Relaxed surfaces of Ga2BeSiAs4 (I-4)

Miller indices refer to the conventional cell with roughly a = 5.5 Å, c = 10.9 Å. A slab's termination, or an adsorbate's site, needn't be the most stable one. Unless it was free, the lattice is the bulk crystal's, which may come from another functional.

A (100) slab (16 As, 4 Be, 8 Ga and 4 Si atoms), relaxed in r2SCAN:
32
Lattice="5.5008 0 0 0 10.9569 0 0 0 25.1797" pbc="T T F"
As 1.025 8.869 6.897
As 4.866 6.981 7.051
Ga 2.898 7.988 8.377
Si 0.392 5.333 8.612
Ga 0.347 10.419 8.624
Be 2.037 3.62 8.854
As 1.408 1.495 9.63
As 4.043 4.194 9.67
As 1.393 6.917 10.027
As 4.06 9.539 9.954
Si 2.708 0.109 11.146
Ga 5.376 2.773 11.156
Be 0.062 8.284 11.205
Ga 2.831 5.534 11.338
As 1.367 9.59 12.469
As 3.913 1.493 12.595
As 4.338 6.971 12.585
As 1.383 4.111 12.71
Ga 5.42 0.055 13.841
Be 2.689 2.805 13.975
Si 0.043 5.587 14.033
Ga 2.875 8.251 14.024
As 1.357 1.439 15.153
As 4.191 4.06 15.226
As 1.342 6.973 15.55
As 4.208 9.673 15.51
Be 0.713 9.098 16.326
Ga 2.404 4.94 16.556
Si 2.359 10.812 16.568
Ga 5.353 2.51 16.803
As 3.385 1.502 18.128
As 1.726 3.391 18.283

A (100) slab with CO added as an adsorbate (32 As, 8 Be, 1 C, 16 Ga, 1 O and 8 Si atoms), relaxed in r2SCAN with the first 32 atoms held:
66
Lattice="-11.0016 0 0 -5.5008 -10.9569 0 0 0 25.1797" pbc="T T F"
As -9.977 -2.088 5.647
As -4.476 -2.088 5.647
As -11.636 -3.976 5.801
As -6.136 -3.976 5.801
Ga -8.104 -2.969 7.127
Ga -2.603 -2.969 7.127
Si -10.61 -5.623 7.362
Si -5.109 -5.623 7.362
Ga -10.655 -0.538 7.374
Ga -5.154 -0.538 7.374
Be -14.465 -7.337 7.604
Be -8.964 -7.337 7.604
As -15.094 -9.462 8.38
As -9.594 -9.462 8.38
As -12.46 -6.763 8.42
As -6.959 -6.763 8.42
As -6.941 -1.418 8.704
As -1.441 -1.418 8.704
As -9.608 -4.04 8.777
As -4.107 -4.04 8.777
Si -13.795 -10.848 9.896
Si -8.294 -10.848 9.896
Ga -11.126 -8.184 9.906
Ga -5.625 -8.184 9.906
Be -10.94 -2.673 9.955
Be -5.439 -2.673 9.955
Ga -13.671 -5.423 10.088
Ga -8.17 -5.423 10.088
As -9.634 -1.367 11.219
As -4.133 -1.367 11.219
As -12.165 -3.986 11.335
As -6.664 -3.986 11.335
As -12.59 -9.464 11.345
As -7.089 -9.461 11.341
As -9.618 -6.847 11.462
As -4.117 -6.848 11.462
Ga -11.089 -10.903 12.592
Ga -5.58 -10.895 12.582
Be -13.813 -8.154 12.727
Be -8.314 -8.156 12.726
Si -10.961 -5.372 12.783
Si -5.46 -5.372 12.782
Ga -8.127 -2.703 12.77
Ga -2.622 -2.704 12.778
As -15.152 -9.521 13.901
As -9.646 -9.525 13.904
As -12.313 -6.896 13.979
As -6.816 -6.896 13.975
As -1.28 -1.264 14.239
As -9.645 -3.988 14.283
As -4.161 -3.984 14.298
As -6.806 -1.286 14.265
Be -4.795 -1.861 15.08
Ga -8.602 -6.015 15.304
Ga -3.101 -6.017 15.306
Be -10.381 -1.953 15.298
Si -3.139 -0.157 15.315
Si -8.645 -0.132 15.322
Ga -5.651 -8.444 15.548
Ga -11.145 -8.447 15.553
As -7.611 -9.462 16.874
As -13.111 -9.448 16.877
As -14.779 -7.565 17.033
As -9.269 -7.571 17.032
C -10.635 -2.266 16.96
O -10.742 -2.417 18.077

A (100) slab with CO added as an adsorbate (32 As, 8 Be, 1 C, 16 Ga, 1 O and 8 Si atoms), relaxed in r2SCAN with the first 32 atoms held:
66
Lattice="-11.0016 0 0 -5.5008 -10.9569 0 0 0 25.1797" pbc="T T F"
As -9.977 -2.088 5.647
As -4.476 -2.088 5.647
As -11.636 -3.976 5.801
As -6.136 -3.976 5.801
Ga -8.104 -2.969 7.127
Ga -2.603 -2.969 7.127
Si -10.61 -5.623 7.362
Si -5.109 -5.623 7.362
Ga -10.655 -0.538 7.374
Ga -5.154 -0.538 7.374
Be -14.465 -7.337 7.604
Be -8.964 -7.337 7.604
As -15.094 -9.462 8.38
As -9.594 -9.462 8.38
As -12.46 -6.763 8.42
As -6.959 -6.763 8.42
As -6.941 -1.418 8.704
As -1.441 -1.418 8.704
As -9.608 -4.04 8.777
As -4.107 -4.04 8.777
Si -13.795 -10.848 9.896
Si -8.294 -10.848 9.896
Ga -11.126 -8.184 9.906
Ga -5.625 -8.184 9.906
Be -10.94 -2.673 9.955
Be -5.439 -2.673 9.955
Ga -13.671 -5.423 10.088
Ga -8.17 -5.423 10.088
As -9.634 -1.367 11.219
As -4.133 -1.367 11.219
As -12.165 -3.986 11.335
As -6.664 -3.986 11.335
As -12.585 -9.47 11.35
As -7.054 -9.489 11.362
As -9.6 -6.883 11.434
As -4.107 -6.854 11.462
Ga -11.071 -10.897 12.607
Ga -5.548 -10.933 12.641
Be -13.818 -8.171 12.741
Be -8.288 -8.175 12.722
Si -10.956 -5.422 12.724
Ga -2.663 -2.714 12.742
Si -5.456 -5.377 12.776
Ga -8.136 -2.686 12.784
As -9.628 -9.512 13.923
As -15.12 -9.533 13.968
As -12.306 -6.891 13.961
As -6.785 -6.913 13.967
As -9.665 -4.078 14.228
As -1.352 -1.315 14.22
As -4.172 -3.971 14.28
As -6.782 -1.267 14.3
Be -4.776 -1.849 15.103
Be -10.587 -2.252 15.151
Ga -8.542 -6.015 15.315
Ga -3.06 -5.947 15.293
Si -3.131 -0.138 15.348
Si -13.844 -10.811 15.462
Ga -5.595 -8.406 15.586
Ga -11.044 -8.32 15.566
C -9.574 -1.269 16.241
As -7.55 -9.444 16.901
As -12.926 -9.199 16.98
As -9.171 -7.527 17.068
As -14.73 -7.436 17.054
O -9.642 -1.376 17.446

A (100) slab with CO added as an adsorbate (32 As, 8 Be, 1 C, 16 Ga, 1 O and 8 Si atoms), relaxed in r2SCAN with the first 32 atoms held:
66
Lattice="-11.0016 0 0 -5.5008 -10.9569 0 0 0 25.1797" pbc="T T F"
As -9.977 -2.088 5.647
As -4.476 -2.088 5.647
As -11.636 -3.976 5.801
As -6.136 -3.976 5.801
Ga -8.104 -2.969 7.127
Ga -2.603 -2.969 7.127
Si -10.61 -5.623 7.362
Si -5.109 -5.623 7.362
Ga -10.655 -0.538 7.374
Ga -5.154 -0.538 7.374
Be -14.465 -7.337 7.604
Be -8.964 -7.337 7.604
As -15.094 -9.462 8.38
As -9.594 -9.462 8.38
As -12.46 -6.763 8.42
As -6.959 -6.763 8.42
As -6.941 -1.418 8.704
As -1.441 -1.418 8.704
As -9.608 -4.04 8.777
As -4.107 -4.04 8.777
Si -13.795 -10.848 9.896
Si -8.294 -10.848 9.896
Ga -11.126 -8.184 9.906
Ga -5.625 -8.184 9.906
Be -10.94 -2.673 9.955
Be -5.439 -2.673 9.955
Ga -13.671 -5.423 10.088
Ga -8.17 -5.423 10.088
As -9.634 -1.367 11.219
As -4.133 -1.367 11.219
As -12.165 -3.986 11.335
As -6.664 -3.986 11.335
As -12.588 -9.466 11.346
As -7.089 -9.464 11.341
As -9.619 -6.846 11.459
As -4.116 -6.848 11.462
Ga -11.078 -10.897 12.596
Ga -5.582 -10.898 12.589
Be -13.808 -8.151 12.728
Be -8.311 -8.149 12.722
Si -10.958 -5.369 12.781
Si -5.461 -5.377 12.785
Ga -8.125 -2.701 12.77
Ga -2.624 -2.702 12.771
As -15.145 -9.516 13.902
As -9.643 -9.508 13.908
As -12.305 -6.896 13.98
As -6.831 -6.896 13.971
As -9.671 -3.975 14.282
As -4.16 -3.984 14.297
As -6.794 -1.285 14.265
As -1.294 -1.279 14.259
Be -10.289 -1.856 15.065
Be -4.779 -1.849 15.069
Ga -3.09 -6.013 15.303
Si -8.642 -0.14 15.321
Si -3.14 -0.137 15.318
Ga -8.503 -5.889 15.395
Ga -5.65 -8.437 15.544
Ga -11.133 -8.433 15.568
C -7.217 -4.775 16.766
As -13.112 -9.449 16.879
As -7.611 -9.448 16.879
As -14.775 -7.561 17.03
As -9.268 -7.56 17.048
O -6.562 -4.432 17.617

A (100) slab (32 As, 8 Be, 16 Ga and 8 Si atoms), relaxed in HSE06+D4 with the first 32 atoms held:
64
Lattice="-11.0016 0 0 -5.5008 -10.9569 0 0 0 25.1797" pbc="T T F"
As -9.977 -2.088 5.647
As -4.476 -2.088 5.647
As -11.636 -3.976 5.801
As -6.136 -3.976 5.801
Ga -8.104 -2.969 7.127
Ga -2.603 -2.969 7.127
Si -10.61 -5.623 7.362
Si -5.109 -5.623 7.362
Ga -10.655 -0.538 7.374
Ga -5.154 -0.538 7.374
Be -14.465 -7.337 7.604
Be -8.964 -7.337 7.604
As -15.094 -9.462 8.38
As -9.594 -9.462 8.38
As -12.46 -6.763 8.42
As -6.959 -6.763 8.42
As -6.941 -1.418 8.704
As -1.441 -1.418 8.704
As -9.608 -4.04 8.777
As -4.107 -4.04 8.777
Si -13.795 -10.848 9.896
Si -8.294 -10.848 9.896
Ga -11.126 -8.184 9.906
Ga -5.625 -8.184 9.906
Be -10.94 -2.673 9.955
Be -5.439 -2.673 9.955
Ga -13.671 -5.423 10.088
Ga -8.17 -5.423 10.088
As -9.634 -1.367 11.219
As -4.133 -1.367 11.219
As -12.165 -3.986 11.335
As -6.664 -3.986 11.335
As -12.6 -9.457 11.331
As -7.1 -9.457 11.331
As -9.619 -6.847 11.444
As -4.119 -6.847 11.444
Ga -11.089 -10.893 12.556
Ga -5.588 -10.893 12.556
Be -13.81 -8.142 12.692
Be -8.309 -8.142 12.692
Si -10.954 -5.371 12.753
Si -5.454 -5.371 12.753
Ga -8.13 -2.702 12.751
Ga -2.629 -2.702 12.751
As -15.137 -9.509 13.843
As -9.636 -9.509 13.843
As -12.308 -6.903 13.918
As -6.807 -6.903 13.918
As -6.794 -1.276 14.217
As -1.293 -1.276 14.217
As -9.666 -3.987 14.257
As -4.165 -3.987 14.257
Be -10.294 -1.856 15.02
Be -4.793 -1.856 15.02
Ga -8.6 -6.026 15.239
Ga -3.099 -6.026 15.239
Si -8.647 -0.14 15.251
Si -3.146 -0.14 15.251
Ga -11.153 -8.458 15.486
Ga -5.652 -8.458 15.486
As -13.123 -9.457 16.807
As -7.622 -9.457 16.807
As -14.78 -7.58 16.964
As -9.279 -7.58 16.964

A (100) slab with CO added as an adsorbate (32 As, 8 Be, 1 C, 16 Ga, 1 O and 8 Si atoms), relaxed in HSE06+D4 with the first 32 atoms held:
66
Lattice="-11.0016 0 0 -5.5008 -10.9569 0 0 0 25.1797" pbc="T T F"
As -9.977 -2.088 5.647
As -4.476 -2.088 5.647
As -11.636 -3.976 5.801
As -6.136 -3.976 5.801
Ga -8.104 -2.969 7.127
Ga -2.603 -2.969 7.127
Si -10.61 -5.623 7.362
Si -5.109 -5.623 7.362
Ga -10.655 -0.538 7.374
Ga -5.154 -0.538 7.374
Be -14.465 -7.337 7.604
Be -8.964 -7.337 7.604
As -15.094 -9.462 8.38
As -9.594 -9.462 8.38
As -12.46 -6.763 8.42
As -6.959 -6.763 8.42
As -6.941 -1.418 8.704
As -1.441 -1.418 8.704
As -9.608 -4.04 8.777
As -4.107 -4.04 8.777
Si -13.795 -10.848 9.896
Si -8.294 -10.848 9.896
Ga -11.126 -8.184 9.906
Ga -5.625 -8.184 9.906
Be -10.94 -2.673 9.955
Be -5.439 -2.673 9.955
Ga -13.671 -5.423 10.088
Ga -8.17 -5.423 10.088
As -9.634 -1.367 11.219
As -4.133 -1.367 11.219
As -12.165 -3.986 11.335
As -6.664 -3.986 11.335
As -12.598 -9.456 11.326
As -7.099 -9.458 11.328
As -4.116 -6.853 11.438
As -9.618 -6.849 11.441
Ga -11.085 -10.89 12.546
Ga -5.595 -10.897 12.552
Be -13.811 -8.149 12.685
Be -8.31 -8.147 12.686
Si -10.954 -5.374 12.746
Si -5.457 -5.384 12.739
Ga -8.136 -2.704 12.744
Ga -2.63 -2.698 12.746
As -15.139 -9.517 13.835
As -9.639 -9.511 13.834
As -12.312 -6.904 13.906
As -6.806 -6.905 13.91
As -9.667 -3.988 14.248
As -4.15 -4.008 14.227
As -6.794 -1.26 14.181
As -1.298 -1.279 14.22
Be -10.301 -1.865 15.021
Ga -8.603 -6.024 15.218
Ga -3.107 -6.039 15.224
Be -4.969 -2.065 15.2
Si -8.644 -0.148 15.238
Si -3.123 -0.101 15.258
Ga -11.152 -8.455 15.465
Ga -5.643 -8.452 15.473
As -13.11 -9.468 16.781
As -7.603 -9.42 16.8
As -9.283 -7.568 16.942
C -5.032 -2.068 16.906
As -14.765 -7.593 16.952
O -5.025 -1.984 18.031

A (100) slab with CO added as an adsorbate (32 As, 8 Be, 1 C, 16 Ga, 1 O and 8 Si atoms), relaxed in HSE06+D4 with the first 32 atoms held:
66
Lattice="-11.0016 0 0 -5.5008 -10.9569 0 0 0 25.1797" pbc="T T F"
As -9.977 -2.088 5.647
As -4.476 -2.088 5.647
As -11.636 -3.976 5.801
As -6.136 -3.976 5.801
Ga -8.104 -2.969 7.127
Ga -2.603 -2.969 7.127
Si -10.61 -5.623 7.362
Si -5.109 -5.623 7.362
Ga -10.655 -0.538 7.374
Ga -5.154 -0.538 7.374
Be -14.465 -7.337 7.604
Be -8.964 -7.337 7.604
As -15.094 -9.462 8.38
As -9.594 -9.462 8.38
As -12.46 -6.763 8.42
As -6.959 -6.763 8.42
As -6.941 -1.418 8.704
As -1.441 -1.418 8.704
As -9.608 -4.04 8.777
As -4.107 -4.04 8.777
Si -13.795 -10.848 9.896
Si -8.294 -10.848 9.896
Ga -11.126 -8.184 9.906
Ga -5.625 -8.184 9.906
Be -10.94 -2.673 9.955
Be -5.439 -2.673 9.955
Ga -13.671 -5.423 10.088
Ga -8.17 -5.423 10.088
As -9.634 -1.367 11.219
As -4.133 -1.367 11.219
As -12.165 -3.986 11.335
As -6.664 -3.986 11.335
As -12.597 -9.462 11.332
As -7.065 -9.483 11.344
As -9.6 -6.885 11.413
As -4.109 -6.854 11.441
Ga -11.08 -10.89 12.562
Ga -5.562 -10.929 12.6
Be -13.818 -8.163 12.699
Be -8.288 -8.168 12.683
Si -10.952 -5.425 12.689
Si -5.452 -5.381 12.742
Ga -2.668 -2.715 12.718
Ga -8.143 -2.687 12.76
As -15.116 -9.526 13.892
As -9.622 -9.51 13.852
As -12.305 -6.9 13.891
As -6.784 -6.923 13.899
As -9.676 -4.08 14.184
As -4.183 -3.974 14.236
As -6.78 -1.261 14.246
As -1.353 -1.312 14.174
Be -4.781 -1.842 15.041
Be -10.587 -2.24 15.095
Ga -8.553 -6.031 15.23
Ga -3.069 -5.964 15.21
Si -3.136 -0.136 15.271
Si -13.846 -10.805 15.374
Ga -5.605 -8.428 15.503
Ga -11.053 -8.338 15.48
C -9.563 -1.239 16.15
As -7.562 -9.451 16.807
As -12.939 -9.208 16.888
As -14.742 -7.461 16.961
As -9.182 -7.549 16.977
O -9.624 -1.337 17.353
